Relaxed structures from a DFT study of a free-standing (001) film of 6 cation layers cut from β (C2/m) Ga2O3; indexed on a 12.2 × 3.0 × 5.8 Å cell, 2×1 cell, with 2 HF taken up on each face per 37 Å² cell

They can include metastable forms, forms that only their symmetry keeps from distorting, and reference structures, such as a clean host or a free molecule. Many lattices were held, and may come from another functional. Learned potentials proposed many of the starting structures, and made any amorphous part.

A film (4 F, 24 Ga, 4 H and 36 O atoms), relaxed in r2SCAN+rVV10:
68
Lattice="6.0842 0 0 1.521 6.1232 0 0 0 31.6" pbc="T T F"
F 1.533 1.646 6.98
F 4.575 1.646 6.98
H 3.059 3.05 7.274
H 6.101 3.05 7.274
O 3.058 3.738 7.958
O 6.1 3.738 7.958
Ga 1.536 0.751 8.519
Ga 4.578 0.751 8.519
O 1.536 5.89 8.725
O 4.578 5.89 8.725
Ga 1.537 3.988 9.098
Ga 4.579 3.988 9.098
O 1.538 2.105 9.827
O 4.58 2.105 9.827
O 3.059 4.183 10.498
O 6.101 4.183 10.498
Ga 3.059 2.291 11.208
Ga 6.101 2.291 11.208
O 3.061 0.376 11.529
O 6.103 0.376 11.529
Ga 3.061 5.501 11.823
Ga 6.103 5.501 11.823
O 1.538 2.665 12.367
O 4.58 2.665 12.367
O 3.059 5.026 13.597
O 6.101 5.026 13.597
Ga 1.538 2.18 14.138
Ga 4.58 2.18 14.138
O 3.059 1.179 14.421
O 6.101 1.179 14.421
Ga 1.538 5.394 14.754
Ga 4.58 5.394 14.754
O 1.537 3.508 15.453
O 4.579 3.508 15.453
O 3.058 5.566 16.151
O 6.1 5.566 16.151
Ga 3.057 3.679 16.849
Ga 6.099 3.679 16.849
O 3.056 1.771 17.182
O 6.098 1.771 17.182
Ga 1.535 0.771 17.465
Ga 4.577 0.771 17.465
O 1.536 4.047 18.006
O 4.578 4.047 18.006
O 1.534 0.283 19.234
O 4.576 0.283 19.234
Ga 1.535 3.569 19.779
Ga 4.577 3.569 19.779
O 3.056 2.571 20.074
O 6.098 2.571 20.074
Ga 3.055 0.655 20.394
Ga 6.097 0.655 20.394
O 1.535 4.888 21.104
O 4.577 4.888 21.104
O 1.535 0.842 21.774
O 4.577 0.842 21.774
Ga 3.056 5.084 22.504
Ga 6.098 5.084 22.504
O 3.057 3.181 22.877
O 6.099 3.181 22.877
Ga 1.536 2.197 23.081
Ga 4.578 2.197 23.081
O 1.535 5.333 23.644
O 4.578 5.333 23.644
H 1.534 6.022 24.327
H 4.577 6.022 24.327
F 1.54 1.302 24.62
F 4.582 1.302 24.62
